Relaxed structures from a DFT study of the reaction As2(g) → As2* (adsorption of a growth species) on clean Si(001)-2×1

They can include metastable forms and reference structures, such as a clean host or a free molecule. Learned potentials proposed many of the starting structures, and made any amorphous part.

A slab (H32Si112), relaxed in r2SCAN+rVV10 with the first 64 atoms held:
144
Lattice="15.3748 0 0 0 15.3748 0 0 0 22.5" pbc="T T F"
H 1.922 0.789 6
H 5.766 0.789 6
H 9.609 0.789 6
H 13.453 0.789 6
H 1.922 3.055 6
H 5.766 3.055 6
H 9.609 3.055 6
H 13.453 3.055 6
H 1.922 4.633 6
H 5.766 4.633 6
H 9.609 4.633 6
H 13.453 4.633 6
H 1.922 6.899 6
H 5.766 6.899 6
H 9.609 6.899 6
H 13.453 6.899 6
H 1.922 8.476 6
H 5.766 8.476 6
H 9.609 8.476 6
H 13.453 8.476 6
H 1.922 10.742 6
H 5.766 10.742 6
H 9.609 10.742 6
H 13.453 10.742 6
H 1.922 12.32 6
H 5.766 12.32 6
H 9.609 12.32 6
H 13.453 12.32 6
H 1.922 14.586 6
H 5.766 14.586 6
H 9.609 14.586 6
H 13.453 14.586 6
Si 1.922 1.922 6.968
Si 5.766 1.922 6.968
Si 9.609 1.922 6.968
Si 13.453 1.922 6.968
Si 1.922 5.766 6.968
Si 5.766 5.766 6.968
Si 9.609 5.766 6.968
Si 13.453 5.766 6.968
Si 1.922 9.609 6.968
Si 5.766 9.609 6.968
Si 9.609 9.609 6.968
Si 13.453 9.609 6.968
Si 1.922 13.453 6.968
Si 5.766 13.453 6.968
Si 9.609 13.453 6.968
Si 13.453 13.453 6.968
Si 0 1.922 8.327
Si 3.844 1.922 8.327
Si 7.687 1.922 8.327
Si 11.531 1.922 8.327
Si 0 5.766 8.327
Si 3.844 5.766 8.327
Si 7.687 5.766 8.327
Si 11.531 5.766 8.327
Si 0 9.609 8.327
Si 3.844 9.609 8.327
Si 7.687 9.609 8.327
Si 11.531 9.609 8.327
Si 0 13.453 8.327
Si 3.844 13.453 8.327
Si 7.687 13.453 8.327
Si 11.531 13.453 8.327
Si 3.909 0 9.682
Si 7.672 0 9.685
Si 11.596 0 9.682
Si 15.359 0 9.685
Si 3.86 3.844 9.685
Si 7.622 3.844 9.681
Si 11.546 3.844 9.685
Si 15.309 3.844 9.681
Si 3.909 7.687 9.682
Si 7.672 7.687 9.685
Si 11.597 7.687 9.681
Si 15.359 7.688 9.685
Si 3.859 11.531 9.686
Si 7.622 11.531 9.681
Si 11.547 11.531 9.685
Si 15.309 11.531 9.681
Si 1.955 0.001 10.94
Si 9.642 -0.001 10.94
Si 1.889 3.845 10.939
Si 9.576 3.842 10.94
Si 1.955 7.689 10.94
Si 9.643 7.686 10.939
Si 1.888 11.533 10.939
Si 9.576 11.53 10.939
Si 5.795 0 11.142
Si 13.482 0 11.142
Si 5.737 3.844 11.142
Si 13.424 3.843 11.142
Si 5.795 7.687 11.142
Si 13.482 7.688 11.142
Si 5.736 11.531 11.142
Si 13.424 11.531 11.142
Si 1.922 1.923 12.267
Si 9.609 1.921 12.268
Si 1.922 5.767 12.266
Si 9.609 5.764 12.267
Si 1.921 9.611 12.267
Si 9.609 9.608 12.267
Si 1.921 13.454 12.267
Si 9.608 13.452 12.266
Si 13.453 1.922 12.55
Si 5.766 1.922 12.551
Si 5.766 5.765 12.552
Si 13.453 5.765 12.55
Si 5.765 9.609 12.55
Si 13.453 9.609 12.55
Si 5.765 13.453 12.551
Si 13.453 13.453 12.551
Si 3.738 1.814 13.803
Si 11.425 1.815 13.802
Si 0.106 2.028 13.802
Si 7.793 2.03 13.804
Si 0.106 5.656 13.802
Si 7.794 5.657 13.804
Si 3.737 5.872 13.802
Si 11.425 5.875 13.803
Si 3.737 9.502 13.803
Si 11.425 9.502 13.803
Si 0.106 9.716 13.803
Si 7.793 9.716 13.803
Si 0.106 13.343 13.804
Si 7.794 13.345 13.802
Si 3.737 13.561 13.803
Si 11.424 13.562 13.802
Si 8.679 0 14.534
Si 2.849 3.843 14.534
Si 10.539 3.845 14.535
Si 0.99 7.686 14.534
Si 8.68 7.687 14.536
Si 2.849 11.531 14.534
Si 10.536 11.532 14.532
Si 0.991 15.372 14.535
Si 3.215 0 15.263
Si 10.902 0.001 15.262
Si 0.626 3.842 15.264
Si 8.316 3.844 15.265
Si 3.213 7.687 15.261
Si 10.904 7.689 15.264
Si 0.627 11.529 15.266
Si 8.314 11.531 15.263

A slab (As2H32Si112), relaxed in r2SCAN+rVV10 with the first 64 atoms held:
146
Lattice="15.3748 0 0 0 15.3748 0 0 0 22.5" pbc="T T F"
H 1.922 0.789 6
H 5.766 0.789 6
H 9.609 0.789 6
H 13.453 0.789 6
H 1.922 3.055 6
H 5.766 3.055 6
H 9.609 3.055 6
H 13.453 3.055 6
H 1.922 4.633 6
H 5.766 4.633 6
H 9.609 4.633 6
H 13.453 4.633 6
H 1.922 6.899 6
H 5.766 6.899 6
H 9.609 6.899 6
H 13.453 6.899 6
H 1.922 8.476 6
H 5.766 8.476 6
H 9.609 8.476 6
H 13.453 8.476 6
H 1.922 10.742 6
H 5.766 10.742 6
H 9.609 10.742 6
H 13.453 10.742 6
H 1.922 12.32 6
H 5.766 12.32 6
H 9.609 12.32 6
H 13.453 12.32 6
H 1.922 14.586 6
H 5.766 14.586 6
H 9.609 14.586 6
H 13.453 14.586 6
Si 1.922 1.922 6.968
Si 5.766 1.922 6.968
Si 9.609 1.922 6.968
Si 13.453 1.922 6.968
Si 1.922 5.766 6.968
Si 5.766 5.766 6.968
Si 9.609 5.766 6.968
Si 13.453 5.766 6.968
Si 1.922 9.609 6.968
Si 5.766 9.609 6.968
Si 9.609 9.609 6.968
Si 13.453 9.609 6.968
Si 1.922 13.453 6.968
Si 5.766 13.453 6.968
Si 9.609 13.453 6.968
Si 13.453 13.453 6.968
Si 0 1.922 8.327
Si 3.844 1.922 8.327
Si 7.687 1.922 8.327
Si 11.531 1.922 8.327
Si 0 5.766 8.327
Si 3.844 5.766 8.327
Si 7.687 5.766 8.327
Si 11.531 5.766 8.327
Si 0 9.609 8.327
Si 3.844 9.609 8.327
Si 7.687 9.609 8.327
Si 11.531 9.609 8.327
Si 0 13.453 8.327
Si 3.844 13.453 8.327
Si 7.687 13.453 8.327
Si 11.531 13.453 8.327
Si 3.9 0.007 9.675
Si 7.663 0.009 9.677
Si 11.584 0.006 9.68
Si 15.36 0.006 9.68
Si 3.87 3.843 9.691
Si 7.639 3.84 9.694
Si 11.544 3.843 9.69
Si 15.313 3.844 9.682
Si 3.905 7.687 9.682
Si 7.674 7.688 9.69
Si 11.58 7.691 9.694
Si 15.349 7.688 9.691
Si 3.858 11.525 9.68
Si 7.634 11.525 9.68
Si 11.555 11.522 9.677
Si 15.318 11.524 9.675
Si 1.951 0.002 10.939
Si 9.625 0.026 10.934
Si 1.895 3.844 10.939
Si 1.949 7.686 10.939
Si 1.892 11.528 10.939
Si 9.593 11.505 10.934
Si 9.59 3.827 10.974
Si 9.629 7.703 10.973
Si 5.781 0.024 11.125
Si 13.48 0.014 11.124
Si 13.425 3.85 11.139
Si 5.793 7.681 11.139
Si 5.738 11.517 11.124
Si 13.438 11.507 11.125
Si 5.751 3.838 11.155
Si 13.468 7.693 11.155
Si 9.609 13.453 12.189
Si 1.925 1.923 12.267
Si 9.589 1.908 12.323
Si 1.922 5.765 12.267
Si 9.61 5.765 12.281
Si 1.919 9.607 12.267
Si 9.631 9.622 12.323
Si 1.922 13.453 12.262
Si 13.467 1.931 12.548
Si 5.752 9.6 12.548
Si 13.503 13.448 12.485
Si 5.716 13.458 12.485
Si 5.782 1.923 12.58
Si 5.771 5.766 12.559
Si 13.447 5.765 12.559
Si 13.437 9.608 12.58
Si 11.452 13.444 13.627
Si 7.767 13.462 13.627
Si 3.739 1.814 13.805
Si 11.45 1.905 13.831
Si 0.114 2.035 13.804
Si 0.107 5.661 13.803
Si 7.798 5.655 13.824
Si 3.737 5.871 13.803
Si 11.421 5.876 13.825
Si 3.73 9.498 13.804
Si 7.769 9.627 13.83
Si 0.105 9.718 13.805
Si 0.111 13.343 13.796
Si 3.732 13.563 13.796
Si 7.81 2.007 13.868
Si 11.409 9.524 13.868
Si 0.99 0 14.532
Si 2.849 3.842 14.537
Si 0.995 7.69 14.536
Si 2.853 11.532 14.532
Si 10.488 3.884 14.583
Si 8.731 7.648 14.581
Si 8.472 11.628 14.847
Si 10.805 11.591 14.849
Si 8.414 15.314 14.849
Si 10.747 15.277 14.847
Si 3.213 -0.002 15.262
Si 0.627 3.848 15.266
Si 8.276 3.851 15.299
Si 3.217 7.684 15.265
Si 10.942 7.681 15.3
Si 0.63 11.533 15.262
As 9.627 12.199 16.898
As 9.593 14.704 16.898

A slab (As2H32Si112), relaxed in r2SCAN+rVV10 with the first 64 atoms held:
146
Lattice="15.3748 0 0 0 15.3748 0 0 0 22.5" pbc="T T F"
H 1.922 0.789 6
H 5.766 0.789 6
H 9.609 0.789 6
H 13.453 0.789 6
H 1.922 3.055 6
H 5.766 3.055 6
H 9.609 3.055 6
H 13.453 3.055 6
H 1.922 4.633 6
H 5.766 4.633 6
H 9.609 4.633 6
H 13.453 4.633 6
H 1.922 6.899 6
H 5.766 6.899 6
H 9.609 6.899 6
H 13.453 6.899 6
H 1.922 8.476 6
H 5.766 8.476 6
H 9.609 8.476 6
H 13.453 8.476 6
H 1.922 10.742 6
H 5.766 10.742 6
H 9.609 10.742 6
H 13.453 10.742 6
H 1.922 12.32 6
H 5.766 12.32 6
H 9.609 12.32 6
H 13.453 12.32 6
H 1.922 14.586 6
H 5.766 14.586 6
H 9.609 14.586 6
H 13.453 14.586 6
Si 1.922 1.922 6.968
Si 5.766 1.922 6.968
Si 9.609 1.922 6.968
Si 13.453 1.922 6.968
Si 1.922 5.766 6.968
Si 5.766 5.766 6.968
Si 9.609 5.766 6.968
Si 13.453 5.766 6.968
Si 1.922 9.609 6.968
Si 5.766 9.609 6.968
Si 9.609 9.609 6.968
Si 13.453 9.609 6.968
Si 1.922 13.453 6.968
Si 5.766 13.453 6.968
Si 9.609 13.453 6.968
Si 13.453 13.453 6.968
Si 0 1.922 8.327
Si 3.844 1.922 8.327
Si 7.687 1.922 8.327
Si 11.531 1.922 8.327
Si 0 5.766 8.327
Si 3.844 5.766 8.327
Si 7.687 5.766 8.327
Si 11.531 5.766 8.327
Si 0 9.609 8.327
Si 3.844 9.609 8.327
Si 7.687 9.609 8.327
Si 11.531 9.609 8.327
Si 0 13.453 8.327
Si 3.844 13.453 8.327
Si 7.687 13.453 8.327
Si 11.531 13.453 8.327
Si 3.87 -0.001 9.691
Si 11.545 -0.001 9.69
Si 15.315 0.001 9.682
Si 3.904 3.843 9.681
Si 7.674 3.845 9.69
Si 11.581 3.847 9.694
Si 15.349 3.845 9.691
Si 3.858 7.682 9.68
Si 7.634 7.681 9.68
Si 11.555 7.679 9.677
Si 15.318 7.68 9.675
Si 3.9 11.538 9.675
Si 7.663 11.54 9.677
Si 11.584 11.537 9.68
Si 15.36 11.537 9.68
Si 7.638 15.371 9.694
Si 1.895 0.001 10.94
Si 1.949 3.843 10.939
Si 1.892 7.685 10.939
Si 9.593 7.661 10.934
Si 1.951 11.534 10.939
Si 9.625 11.557 10.934
Si 9.63 3.859 10.973
Si 9.589 15.358 10.974
Si 13.426 0.006 11.139
Si 5.793 3.837 11.139
Si 5.738 7.673 11.125
Si 13.438 7.664 11.125
Si 13.481 11.546 11.125
Si 5.781 11.555 11.125
Si 13.469 3.849 11.155
Si 5.75 15.369 11.155
Si 9.609 9.609 12.189
Si 1.922 1.922 12.267
Si 9.611 1.922 12.28
Si 1.918 5.764 12.267
Si 9.631 5.778 12.322
Si 1.922 9.61 12.262
Si 9.588 13.439 12.323
Si 1.927 13.455 12.268
Si 5.751 5.756 12.549
Si 5.716 9.614 12.485
Si 13.503 9.605 12.485
Si 13.468 13.462 12.549
Si 5.77 1.923 12.559
Si 13.449 1.921 12.559
Si 13.436 5.764 12.58
Si 5.782 13.454 12.58
Si 7.767 9.619 13.627
Si 11.451 9.6 13.626
Si 0.107 1.816 13.804
Si 7.798 1.813 13.821
Si 3.737 2.028 13.805
Si 11.423 2.031 13.824
Si 3.729 5.653 13.804
Si 7.769 5.782 13.83
Si 0.105 5.874 13.805
Si 0.112 9.5 13.796
Si 3.732 9.719 13.796
Si 3.74 13.345 13.806
Si 11.451 13.436 13.83
Si 0.115 13.566 13.804
Si 11.409 5.681 13.869
Si 7.81 13.537 13.868
Si 0.992 3.846 14.54
Si 2.853 7.688 14.531
Si 0.991 11.531 14.532
Si 2.852 15.373 14.539
Si 10.484 0.04 14.578
Si 8.734 3.804 14.579
Si 10.804 7.748 14.849
Si 8.47 7.785 14.846
Si 10.749 11.434 14.846
Si 8.415 11.471 14.85
Si 0.629 0.004 15.265
Si 8.273 0.009 15.297
Si 3.215 3.84 15.267
Si 10.944 3.836 15.299
Si 0.631 7.689 15.261
Si 3.214 11.529 15.263
As 9.623 8.356 16.897
As 9.597 10.862 16.898

A slab (As2H32Si112), relaxed in r2SCAN+rVV10 with the first 64 atoms held:
146
Lattice="15.3748 0 0 0 15.3748 0 0 0 22.5" pbc="T T F"
H 1.922 0.789 6
H 5.766 0.789 6
H 9.609 0.789 6
H 13.453 0.789 6
H 1.922 3.055 6
H 5.766 3.055 6
H 9.609 3.055 6
H 13.453 3.055 6
H 1.922 4.633 6
H 5.766 4.633 6
H 9.609 4.633 6
H 13.453 4.633 6
H 1.922 6.899 6
H 5.766 6.899 6
H 9.609 6.899 6
H 13.453 6.899 6
H 1.922 8.476 6
H 5.766 8.476 6
H 9.609 8.476 6
H 13.453 8.476 6
H 1.922 10.742 6
H 5.766 10.742 6
H 9.609 10.742 6
H 13.453 10.742 6
H 1.922 12.32 6
H 5.766 12.32 6
H 9.609 12.32 6
H 13.453 12.32 6
H 1.922 14.586 6
H 5.766 14.586 6
H 9.609 14.586 6
H 13.453 14.586 6
Si 1.922 1.922 6.968
Si 5.766 1.922 6.968
Si 9.609 1.922 6.968
Si 13.453 1.922 6.968
Si 1.922 5.766 6.968
Si 5.766 5.766 6.968
Si 9.609 5.766 6.968
Si 13.453 5.766 6.968
Si 1.922 9.609 6.968
Si 5.766 9.609 6.968
Si 9.609 9.609 6.968
Si 13.453 9.609 6.968
Si 1.922 13.453 6.968
Si 5.766 13.453 6.968
Si 9.609 13.453 6.968
Si 13.453 13.453 6.968
Si 0 1.922 8.327
Si 3.844 1.922 8.327
Si 7.687 1.922 8.327
Si 11.531 1.922 8.327
Si 0 5.766 8.327
Si 3.844 5.766 8.327
Si 7.687 5.766 8.327
Si 11.531 5.766 8.327
Si 0 9.609 8.327
Si 3.844 9.609 8.327
Si 7.687 9.609 8.327
Si 11.531 9.609 8.327
Si 0 13.453 8.327
Si 3.844 13.453 8.327
Si 7.687 13.453 8.327
Si 11.531 13.453 8.327
Si 3.905 -0.001 9.682
Si 7.674 0.001 9.69
Si 11.581 0.003 9.694
Si 15.349 0.001 9.691
Si 3.858 3.838 9.68
Si 7.634 3.837 9.68
Si 11.555 3.835 9.677
Si 15.318 3.836 9.675
Si 3.9 7.695 9.675
Si 7.663 7.696 9.677
Si 11.584 7.694 9.68
Si 15.36 7.693 9.68
Si 3.87 11.53 9.691
Si 7.638 11.528 9.694
Si 11.544 11.53 9.69
Si 15.314 11.532 9.682
Si 1.949 -0.001 10.939
Si 1.892 3.841 10.939
Si 9.592 3.817 10.934
Si 1.951 7.69 10.939
Si 9.625 7.713 10.934
Si 1.895 11.531 10.939
Si 9.629 0.016 10.973
Si 9.59 11.515 10.973
Si 5.738 3.83 11.125
Si 13.438 3.82 11.125
Si 5.78 7.711 11.125
Si 13.48 7.702 11.125
Si 13.426 11.538 11.139
Si 5.793 15.369 11.139
Si 13.469 0.005 11.155
Si 5.75 11.525 11.155
Si 9.609 5.765 12.189
Si 1.918 1.92 12.267
Si 9.631 1.935 12.323
Si 1.922 5.765 12.262
Si 1.926 9.611 12.268
Si 9.588 9.595 12.323
Si 1.922 13.452 12.267
Si 9.61 13.453 12.28
Si 5.751 1.913 12.549
Si 5.716 5.771 12.485
Si 13.503 5.761 12.485
Si 13.467 9.619 12.549
Si 13.437 1.921 12.58
Si 5.782 9.61 12.58
Si 5.771 13.454 12.559
Si 13.448 13.452 12.559
Si 7.767 5.775 13.627
Si 11.451 5.756 13.627
Si 3.729 1.81 13.804
Si 7.768 1.94 13.83
Si 0.105 2.031 13.805
Si 0.112 5.656 13.796
Si 3.732 5.876 13.796
Si 3.739 9.501 13.805
Si 11.45 9.592 13.83
Si 0.114 9.722 13.805
Si 0.107 13.348 13.804
Si 7.798 13.343 13.822
Si 3.737 13.559 13.804
Si 11.421 13.563 13.824
Si 11.41 1.837 13.869
Si 7.809 9.694 13.868
Si 0.993 0.002 14.538
Si 2.852 3.845 14.532
Si 0.99 7.688 14.532
Si 2.852 11.53 14.539
Si 10.485 11.571 14.581
Si 8.733 15.336 14.579
Si 8.471 3.942 14.847
Si 10.805 3.904 14.849
Si 10.748 7.59 14.846
Si 8.414 7.627 14.85
Si 0.63 3.846 15.261
Si 3.213 7.686 15.262
Si 0.63 11.535 15.265
Si 8.273 11.54 15.298
Si 3.216 15.372 15.266
Si 10.942 15.367 15.3
As 9.624 4.511 16.898
As 9.596 7.017 16.898

A slab (As2H32Si112), relaxed in r2SCAN+rVV10 with the first 64 atoms held:
146
Lattice="15.3748 0 0 0 15.3748 0 0 0 22.5" pbc="T T F"
H 1.922 0.789 6
H 5.766 0.789 6
H 9.609 0.789 6
H 13.453 0.789 6
H 1.922 3.055 6
H 5.766 3.055 6
H 9.609 3.055 6
H 13.453 3.055 6
H 1.922 4.633 6
H 5.766 4.633 6
H 9.609 4.633 6
H 13.453 4.633 6
H 1.922 6.899 6
H 5.766 6.899 6
H 9.609 6.899 6
H 13.453 6.899 6
H 1.922 8.476 6
H 5.766 8.476 6
H 9.609 8.476 6
H 13.453 8.476 6
H 1.922 10.742 6
H 5.766 10.742 6
H 9.609 10.742 6
H 13.453 10.742 6
H 1.922 12.32 6
H 5.766 12.32 6
H 9.609 12.32 6
H 13.453 12.32 6
H 1.922 14.586 6
H 5.766 14.586 6
H 9.609 14.586 6
H 13.453 14.586 6
Si 1.922 1.922 6.968
Si 5.766 1.922 6.968
Si 9.609 1.922 6.968
Si 13.453 1.922 6.968
Si 1.922 5.766 6.968
Si 5.766 5.766 6.968
Si 9.609 5.766 6.968
Si 13.453 5.766 6.968
Si 1.922 9.609 6.968
Si 5.766 9.609 6.968
Si 9.609 9.609 6.968
Si 13.453 9.609 6.968
Si 1.922 13.453 6.968
Si 5.766 13.453 6.968
Si 9.609 13.453 6.968
Si 13.453 13.453 6.968
Si 0 1.922 8.327
Si 3.844 1.922 8.327
Si 7.687 1.922 8.327
Si 11.531 1.922 8.327
Si 0 5.766 8.327
Si 3.844 5.766 8.327
Si 7.687 5.766 8.327
Si 11.531 5.766 8.327
Si 0 9.609 8.327
Si 3.844 9.609 8.327
Si 7.687 9.609 8.327
Si 11.531 9.609 8.327
Si 0 13.453 8.327
Si 3.844 13.453 8.327
Si 7.687 13.453 8.327
Si 11.531 13.453 8.327
Si 3.875 0.003 9.696
Si 7.653 0.013 9.716
Si 11.53 0.012 9.712
Si 15.308 0.002 9.688
Si 3.892 3.832 9.665
Si 7.65 3.826 9.663
Si 11.605 3.829 9.661
Si 15.369 3.834 9.671
Si 3.849 7.697 9.671
Si 7.614 7.702 9.661
Si 11.568 7.705 9.663
Si 15.327 7.699 9.665
Si 3.91 11.529 9.688
Si 7.688 11.519 9.713
Si 11.565 11.518 9.716
Si 15.343 11.528 9.697
Si 1.952 3.84 10.939
Si 9.632 3.767 10.873
Si 1.892 7.69 10.939
Si 9.586 7.764 10.873
Si 1.949 11.533 10.938
Si 1.895 15.373 10.938
Si 9.59 0.052 11.046
Si 9.628 11.479 11.046
Si 5.765 3.808 11.107
Si 13.496 3.819 11.107
Si 5.722 7.712 11.108
Si 13.453 7.722 11.106
Si 5.758 0.011 11.17
Si 13.418 0.003 11.156
Si 5.8 11.528 11.157
Si 13.46 11.52 11.169
Si 9.609 5.766 11.968
Si 1.923 1.919 12.265
Si 1.922 5.765 12.262
Si 1.92 9.612 12.265
Si 1.921 13.454 12.268
Si 9.609 13.453 12.308
Si 9.599 2.007 12.424
Si 5.694 5.759 12.427
Si 13.524 5.772 12.427
Si 9.619 9.524 12.425
Si 5.781 1.935 12.596
Si 13.458 1.932 12.569
Si 5.76 9.599 12.57
Si 13.438 9.595 12.595
Si 5.771 13.453 12.568
Si 13.447 13.452 12.567
Si 7.806 5.748 13.406
Si 11.413 5.783 13.406
Si 0.115 1.809 13.803
Si 3.731 2.034 13.805
Si 3.741 5.659 13.789
Si 0.103 5.871 13.788
Si 0.112 9.496 13.805
Si 3.728 9.721 13.803
Si 3.735 13.35 13.806
Si 11.422 13.367 13.833
Si 7.796 13.54 13.833
Si 0.108 13.556 13.806
Si 11.488 2.066 13.933
Si 7.73 9.465 13.934
Si 7.773 1.972 13.955
Si 11.445 9.559 13.954
Si 2.844 0.004 14.541
Si 0.989 3.844 14.529
Si 2.853 7.686 14.529
Si 0.997 11.526 14.541
Si 10.552 0.031 14.601
Si 8.666 11.501 14.6
Si 8.404 4.088 14.918
Si 10.772 4.137 14.913
Si 8.446 7.393 14.915
Si 10.814 7.443 14.919
Si 8.338 0.028 15.203
Si 10.879 11.504 15.2
Si 3.213 3.853 15.257
Si 0.63 7.678 15.257
Si 3.22 11.535 15.267
Si 0.621 15.371 15.268
As 8.354 5.759 16.805
As 10.863 5.77 16.805
